Relaxed point defects in Zn2AgAlO4 (Pmn21)

Each is one defect in a periodic cell, named by the atoms that it adds and removes. Nearby atoms may have rearranged, and its site needn't be the most stable one. Unless it was free, the lattice is the bulk crystal's, which may come from another functional.

Al in place of one O atom (Ag8Al9O31Zn16, charge +2, atomic moments summing to 0.6 μB), loosely relaxed in r2SCAN:
64
Lattice="6.7183 5.4471 -5.3317 6.7183 -5.4471 -5.3317 -6.7183 5.4471 -5.3317" pbc="T T T"
O 6.722 3.975 -14.378
Zn 5.006 3.631 -13.412
Zn 8.437 3.624 -13.415
O 3.225 6.695 -11.597
O 3.394 1.215 -11.478
O 10.048 1.206 -11.485
O 5.33 3.581 -11.475
O 8.117 3.58 -11.477
O 1.387 9.031 -11.458
O 1.409 3.618 -11.256
O 6.722 0.706 -10.969
Al 6.724 4.348 -10.778
Zn 1.65 1.743 -10.681
Zn 5.06 1.796 -10.654
Zn 8.387 1.791 -10.658
Zn 1.551 7.221 -10.681
Al -0.001 4.403 -10.569
Ag 3.45 4.522 -10.578
O 6.719 4.14 -9.019
O 6.722 -1.33 -8.884
O 0.004 4.17 -8.817
O 2.05 7.235 -8.755
O -1.974 1.796 -8.701
O 1.98 1.786 -8.703
O 4.771 1.811 -8.733
O 8.674 1.816 -8.736
O -2.034 7.236 -8.737
O 3.415 -0.761 -8.319
O 10.034 -0.753 -8.319
O 3.387 4.687 -8.23
Ag 0.003 0.581 -8.124
Zn 5.078 3.634 -8.06
Zn 8.362 3.639 -8.063
Zn -1.756 3.662 -8.145
Zn 1.761 3.651 -8.141
Al 3.393 0.99 -8.014
Al 10.052 0.996 -8.013
Ag 0.009 6.428 -7.959
Ag 6.725 0.911 -7.916
Al -3.343 6.421 -7.878
Al 3.351 6.414 -7.885
Zn 5.082 -1.74 -7.841
Zn 8.369 -1.735 -7.845
O 3.497 1.246 -6.268
Al -0.008 2.107 -6.346
O -1.272 3.415 -6.078
O 1.267 3.409 -6.083
O 5.327 3.591 -6.123
O 5.31 -1.836 -5.922
O 6.72 -4.734 -5.602
O 6.707 0.675 -5.603
Al 6.718 4.42 -5.438
Zn 5.068 -3.712 -5.348
Zn 5.152 1.79 -5.332
Al 0.002 4.463 -5.26
Ag 3.451 4.506 -5.251
Ag 3.277 -0.93 -5.239
Ag -3.484 4.53 -5.246
Zn 2.329 1.999 -5.018
Zn -2.366 2.058 -5.01
Ag -0.005 1.031 -4.07
O -1.964 1.856 -3.165
O 1.974 1.86 -3.159
O 3.335 -0.753 -2.892

Al in place of one O atom (Ag8Al9O31Zn16, charge +4, atomic moments summing to 0.6 μB), loosely relaxed in r2SCAN:
64
Lattice="6.7183 5.4471 -5.3317 6.7183 -5.4471 -5.3317 -6.7183 5.4471 -5.3317" pbc="T T T"
O 6.72 3.943 -14.28
Al 3.526 6.499 -13.41
Zn 5.013 3.486 -13.337
Zn 8.404 3.503 -13.282
O 3.579 7.092 -11.703
O 10.104 1.223 -11.552
O 3.283 1.227 -11.512
O 5.309 3.583 -11.376
O 1.441 3.69 -11.447
O 8.117 3.54 -11.339
O 1.498 9.158 -11.332
O 6.657 0.779 -10.993
Zn 1.569 1.801 -10.874
Ag 3.413 4.72 -10.9
Zn 8.401 1.717 -10.651
Zn 1.729 7.304 -10.696
Zn 4.94 1.812 -10.619
Al 6.716 4.288 -10.591
Al 0.027 9.862 -10.647
O 0.176 4.166 -9.077
O 6.728 -1.265 -8.992
O 6.699 4.108 -8.861
Zn 2.086 3.957 -8.789
O 2.038 7.197 -8.762
O 8.813 1.81 -8.734
O 4.472 1.891 -8.721
O -2.018 7.155 -8.708
O -1.689 1.983 -8.639
O 1.588 2.01 -8.499
O 3.637 4.833 -8.421
O 10.181 -0.696 -8.3
O 3.163 -0.614 -8.157
Al -0.095 2.703 -8.155
Zn 8.427 -1.699 -8.104
Zn 4.965 -1.585 -8.029
Ag 6.626 1.032 -8.045
Zn 8.301 3.578 -7.963
Ag 0.03 6.367 -7.977
Al 3.46 6.53 -7.984
Al 3.112 1.141 -7.899
Zn 5.085 3.579 -7.927
Al -3.403 6.413 -7.932
Ag -0.026 0.207 -7.684
Zn -2.481 3.523 -7.189
O -0.487 3.266 -6.488
O 3.248 1.511 -6.182
O 5.327 -1.753 -6.108
O 5.353 3.604 -6.02
O 6.766 0.826 -5.715
O 0.028 0.619 -5.557
O 6.678 -4.704 -5.475
Al 6.729 -0.913 -5.485
Zn 5.043 -3.573 -5.416
Zn 5.04 1.781 -5.313
Ag 3.368 4.498 -5.315
Al -0.434 4.58 -5.284
Ag 3.351 -0.919 -5.247
Zn -1.538 1.726 -5.18
Zn 1.724 1.417 -5.092
Ag -3.202 4.602 -5.05
O 1.924 1.846 -3.257
O -1.912 1.992 -3.327
O 3.23 -0.762 -2.958
Ag -0.06 0.865 -2.522

Al in place of one O atom (Ag8Al9O31Zn16, charge -2, atomic moments summing to 0.6 μB), loosely relaxed in r2SCAN:
64
Lattice="6.7183 5.4471 -5.3317 6.7183 -5.4471 -5.3317 -6.7183 5.4471 -5.3317" pbc="T T T"
O 6.72 4.146 -14.37
Zn 5.01 3.591 -13.536
Zn 8.429 3.588 -13.538
Al 3.47 6.533 -13.321
O 8.173 3.049 -11.683
O 5.27 3.054 -11.682
O 3.198 1.113 -11.61
O 10.239 1.107 -11.607
O 3.243 6.96 -11.648
O 1.354 9.127 -11.512
O 1.443 3.736 -11.246
Al 6.723 3.598 -10.933
O 6.719 0.706 -10.818
Zn 4.863 1.437 -10.68
Zn 8.575 1.433 -10.675
Ag 4.263 4.943 -10.681
Zn 1.596 7.285 -10.736
Zn 1.67 1.89 -10.622
Al -0.001 4.504 -10.604
O 6.72 3.534 -9.172
O 0 4.279 -8.862
O 6.718 -1.231 -8.811
O 4.607 1.812 -8.809
O 8.83 1.808 -8.804
O -1.94 7.167 -8.815
O 1.935 7.163 -8.813
O -1.813 1.845 -8.658
O 1.814 1.845 -8.66
O 3.36 4.721 -8.414
O 3.285 -0.66 -8.219
O 10.152 -0.662 -8.214
Zn 5.033 3.667 -8.14
Zn 8.406 3.664 -8.139
Al 3.251 1.087 -7.993
Ag 6.717 1.076 -8.025
Zn -1.684 3.722 -8.03
Zn 1.684 3.723 -8.031
Al 3.369 6.461 -8.04
Zn 5.015 -1.624 -7.834
Zn 8.421 -1.626 -7.834
Ag -0.003 6.413 -7.815
Ag 0.005 0.678 -7.381
O 3.479 1.513 -6.32
O 5.365 3.683 -6.181
O -1.426 3.786 -6.043
O 1.426 3.787 -6.044
O 5.273 -1.711 -5.914
O 6.718 0.763 -5.713
O 6.718 -4.62 -5.631
Ag 2.455 -0.503 -5.353
Zn 5.123 1.842 -5.404
Al 6.719 4.52 -5.434
Zn 5.048 -3.557 -5.289
Zn -1.862 2.026 -5.285
Zn 1.865 2.026 -5.29
Al 0 4.423 -5.235
Ag -3.477 4.465 -5.186
Ag 3.478 4.463 -5.181
Al 0.002 0.515 -4.863
O -2.146 2.134 -3.306
O 2.138 2.131 -3.31
O 3.358 -0.726 -3.083
Al 3.346 1.014 -2.711
Ag -0.003 0.967 -2.52

Al in place of one Ag atom (Ag7Al9O32Zn16, charge +2), loosely relaxed in r2SCAN:
64
Lattice="6.7183 5.4471 -5.3317 6.7183 -5.4471 -5.3317 -6.7183 5.4471 -5.3317" pbc="T T T"
O 6.692 4.18 -14.273
Zn 5.047 3.643 -13.377
Zn 8.387 3.681 -13.408
O 3.349 6.652 -11.697
O 3.353 1.262 -11.574
O 10.072 0.896 -11.467
O 8.111 3.631 -11.439
O 1.385 3.655 -11.449
O 5.313 3.654 -11.448
O 1.175 9.005 -11.442
O 6.719 0.756 -10.993
Zn 1.677 1.803 -10.698
Zn 5.032 1.801 -10.697
Zn 8.334 1.849 -10.691
Al 6.714 4.452 -10.709
Zn 1.689 7.224 -10.696
Ag 3.349 4.503 -10.617
O 0.021 4.148 -8.96
O 6.678 4.147 -8.96
O 6.721 -1.266 -8.942
O 10.068 -0.669 -8.903
O -1.969 1.858 -8.777
O 8.67 1.859 -8.776
O 1.954 1.843 -8.739
O 4.743 1.839 -8.739
O -2.005 7.29 -8.737
O 1.985 7.259 -8.712
O 3.345 -0.73 -8.382
O 3.351 4.668 -8.266
Zn 5.023 -1.762 -8.077
Al 10.068 1.019 -8.138
Zn 5.029 3.648 -8.053
Zn 1.671 3.652 -8.053
Zn 8.365 -1.804 -8.048
Al 3.348 1.009 -8.049
Zn -1.661 3.668 -8.026
Zn 8.363 3.672 -8.029
Ag -0.023 6.356 -7.978
Al 3.35 6.412 -7.996
Al -3.368 6.45 -7.989
Ag -0.019 0.939 -7.941
Ag 6.718 0.941 -7.941
O 3.349 1.328 -6.301
O 5.307 -1.814 -6.109
O -1.194 3.555 -6.107
O 1.768 3.874 -5.874
O 4.938 3.873 -5.875
O 6.707 -4.688 -5.662
O 0.025 0.765 -5.622
O 6.674 0.767 -5.623
Zn 5.091 -3.596 -5.359
Al 6.703 -0.994 -5.377
Zn -1.709 1.773 -5.365
Ag -3.369 4.414 -5.395
Al 3.353 4.656 -5.422
Ag 3.35 -0.895 -5.263
Zn 1.702 1.756 -5.342
Zn 4.995 1.757 -5.34
Al 0.098 4.473 -5.338
Al 6.606 4.477 -5.336
O -2.004 1.814 -3.379
O 1.988 1.843 -3.407
O 3.352 -0.75 -2.936
Ag 0.005 0.909 -2.647

Al in place of one Zn atom (Ag8Al9O32Zn15, charge +1), loosely relaxed in r2SCAN:
64
Lattice="6.7183 5.4471 -5.3317 6.7183 -5.4471 -5.3317 -6.7183 5.4471 -5.3317" pbc="T T T"
O 6.722 4.16 -14.267
Zn 8.398 3.644 -13.36
Zn 5.048 3.663 -13.345
O 3.349 1.349 -11.652
O 10.075 1.297 -11.612
O 3.381 6.708 -11.6
O 1.385 3.608 -11.414
O 8.125 3.626 -11.403
O 5.368 3.679 -11.391
O 1.397 9.058 -11.4
O 6.722 0.714 -10.963
Zn 1.68 1.781 -10.682
Zn 5.037 1.818 -10.695
Zn 8.398 1.792 -10.688
Al 6.772 4.472 -10.671
Zn 1.688 7.225 -10.699
Ag 3.355 4.51 -10.595
O 6.717 -1.326 -8.936
O 0 4.152 -8.928
O 6.727 4.202 -8.928
O -1.959 7.284 -8.754
O 1.989 7.272 -8.754
O -1.991 1.829 -8.743
O 1.942 1.816 -8.728
O 4.713 1.828 -8.727
O 8.683 1.82 -8.735
O 10.069 -0.753 -8.32
O 3.364 -0.733 -8.266
O 3.342 4.69 -8.26
Zn 5.034 -1.81 -8.024
Zn 8.392 -1.775 -8.018
Ag -0.058 0.905 -7.982
Ag 6.704 0.913 -7.962
Al 3.326 1.013 -8.001
Al 10.069 0.998 -8.017
Zn 8.396 3.649 -8.015
Zn -1.694 3.662 -8.032
Zn 1.669 3.652 -8.029
Zn 5.052 3.661 -8.034
Ag 0.015 6.377 -7.952
Al 3.365 6.449 -8.024
O 3.191 1.332 -6.228
O 5.346 -1.844 -6.079
O -1.392 3.614 -6.081
O 5.331 3.594 -6.08
O 1.358 3.457 -6.001
O 6.718 -4.725 -5.645
O 6.703 0.73 -5.64
O 0.218 0.813 -5.594
Zn 5.037 -3.669 -5.359
Zn -1.677 1.798 -5.365
Al 1.701 1.825 -5.36
Zn 5.03 1.783 -5.362
Al 6.72 4.417 -5.353
Ag 3.401 -0.989 -5.278
Al 6.722 -1.019 -5.347
Al -0.013 4.417 -5.34
Ag -3.363 4.571 -5.281
Ag 3.386 4.585 -5.303
O 2.024 1.846 -3.605
O -1.951 1.794 -3.422
O 3.345 -0.721 -2.977
Al 3.365 1.027 -2.726
Ag 0.046 0.951 -2.589

One Ag vacancy (Ag19Al20O80Zn40, charge -1), relaxed in r2SCAN:
159
Lattice="13.4365 0 0 6.7183 -5.4471 -10.6634 6.7183 10.8942 -5.3317" pbc="T T T"
O 13.434 4.154 -14.278
O 20.155 4.154 -14.278
O 11.461 1.83 -14.09
O 15.412 1.827 -14.076
O 18.178 1.826 -14.075
O 22.129 1.83 -14.089
O 16.795 4.705 -13.638
O 23.513 4.714 -13.646
Al 23.514 1.018 -13.361
Zn 11.756 3.658 -13.366
Zn 15.111 3.658 -13.362
Zn 18.478 3.657 -13.361
Zn 21.833 3.658 -13.366
Al 23.512 6.464 -13.352
Ag 13.432 0.92 -13.284
Ag 20.158 0.92 -13.284
Al 16.795 1.011 -13.348
Ag 13.443 6.375 -13.273
Ag 20.147 6.374 -13.273
Al 16.796 6.456 -13.339
O 10.077 1.313 -11.623
O 16.795 1.296 -11.605
O 16.796 6.698 -11.595
O 23.512 6.742 -11.608
O 12.057 -1.824 -11.417
O 14.817 -1.818 -11.406
O 18.773 -1.818 -11.408
O 21.533 -1.825 -11.416
O 12.053 3.631 -11.417
O 14.815 3.618 -11.412
O 18.777 3.62 -11.412
O 21.539 3.629 -11.415
O 13.432 -4.704 -10.961
O 20.158 -4.703 -10.961
O 13.432 0.743 -10.963
O 20.157 0.742 -10.963
O 13.444 6.193 -10.958
O 20.146 6.192 -10.957
Zn 15.121 -3.651 -10.698
Zn 18.469 -3.65 -10.698
Zn 8.404 -3.641 -10.674
Zn 11.753 -3.638 -10.671
Al 13.431 -1.008 -10.675
Al 20.158 -1.009 -10.675
Zn 11.748 1.803 -10.692
Zn 15.117 1.795 -10.689
Zn 18.474 1.797 -10.691
Zn 21.842 1.8 -10.69
Al 13.437 4.445 -10.683
Al 20.156 4.445 -10.682
Zn 11.761 7.246 -10.695
Zn 21.825 7.248 -10.694
Zn 15.145 7.298 -10.687
Zn 18.446 7.3 -10.688
Ag 10.077 -0.909 -10.631
Ag 16.795 -0.922 -10.616
Ag 10.077 4.532 -10.62
Ag 16.795 4.524 -10.61
O 6.73 -1.296 -8.935
O 13.422 -1.294 -8.935
O 13.436 4.148 -8.942
O 20.16 4.146 -8.941
O 8.697 -3.613 -8.73
O 11.458 -3.612 -8.729
O 15.408 -3.616 -8.744
O 18.181 -3.617 -8.744
O 8.696 1.823 -8.75
O 11.459 1.826 -8.75
O 15.41 1.823 -8.741
O 18.181 1.822 -8.742
O 8.695 7.271 -8.743
O 11.46 7.271 -8.743
O 15.413 7.262 -8.733
O 18.181 7.263 -8.733
O 10.077 -0.73 -8.352
O 16.794 -0.739 -8.296
O 10.079 4.706 -8.299
O 16.797 4.697 -8.288
Zn 15.159 9.13 -8.073
Zn 18.437 9.131 -8.074
Zn 8.425 -1.773 -7.966
Zn 11.73 -1.771 -7.964
Zn 15.098 -1.786 -8.019
Zn 18.488 -1.788 -8.018
Al 10.078 1.002 -8.003
Al 16.795 1.01 -8.014
Zn 8.4 3.639 -8.016
Zn 11.761 3.643 -8.017
Zn 15.11 3.653 -8.023
Zn 18.484 3.652 -8.025
Ag 13.44 6.372 -7.958
Ag 20.152 6.371 -7.958
Al 10.078 6.455 -8.018
Al 16.797 6.451 -8.014
Zn 8.389 9.103 -8.032
Zn 11.768 9.103 -8.032
Ag 6.729 0.911 -7.944
Ag 13.425 0.913 -7.944
O 10.077 1.314 -6.287
O 16.795 1.303 -6.274
O 10.078 6.734 -6.273
O 16.797 6.73 -6.268
O 5.326 -1.815 -6.068
O 8.106 -1.821 -6.065
O 12.05 -1.819 -6.063
O 14.829 -1.813 -6.068
O 8.101 3.608 -6.071
O 12.055 3.608 -6.072
O 14.817 3.622 -6.073
O 18.775 3.62 -6.075
O 8.105 9.071 -6.078
O 12.051 9.069 -6.078
O 14.815 9.069 -6.096
O 18.778 9.07 -6.098
O 6.714 0.739 -5.627
O 13.44 0.741 -5.627
O 6.725 6.182 -5.631
O 13.431 6.183 -5.631
Al 6.739 -1.016 -5.352
Al 13.417 -1.014 -5.352
Zn 8.431 1.743 -5.369
Zn 11.723 1.745 -5.37
Zn 5.042 1.787 -5.36
Zn 15.111 1.789 -5.359
Al 6.725 4.431 -5.35
Zn 8.401 7.243 -5.364
Zn 11.754 7.242 -5.363
Zn 15.115 7.248 -5.379
Zn 18.481 7.25 -5.381
Al 6.715 9.886 -5.36
Al 13.44 9.884 -5.359
Ag 16.796 -0.915 -5.278
Al 13.429 4.432 -5.349
Ag 10.078 4.505 -5.292
Ag 16.797 4.522 -5.287
Ag 10.079 9.982 -5.29
Ag 16.796 9.983 -5.32
O 6.719 -1.295 -3.604
O 13.439 -1.293 -3.605
O 6.717 4.159 -3.606
O 13.433 4.159 -3.605
O 4.741 1.828 -3.409
O 8.691 1.827 -3.412
O 11.462 1.827 -3.413
O 15.414 1.828 -3.408
O 3.36 -0.735 -2.952
O 10.079 -0.734 -2.963
O 10.074 4.71 -2.966
O 16.794 4.712 -2.965
Al 3.36 1.015 -2.677
Al 10.077 0.994 -2.702
Zn 8.394 3.645 -2.696
Zn 11.753 3.644 -2.698
Zn 5.041 3.655 -2.698
Zn 15.108 3.656 -2.697
Ag 6.724 0.912 -2.628
Ag 13.429 0.914 -2.628
O 10.077 1.315 -0.952
O 3.361 1.305 -0.936
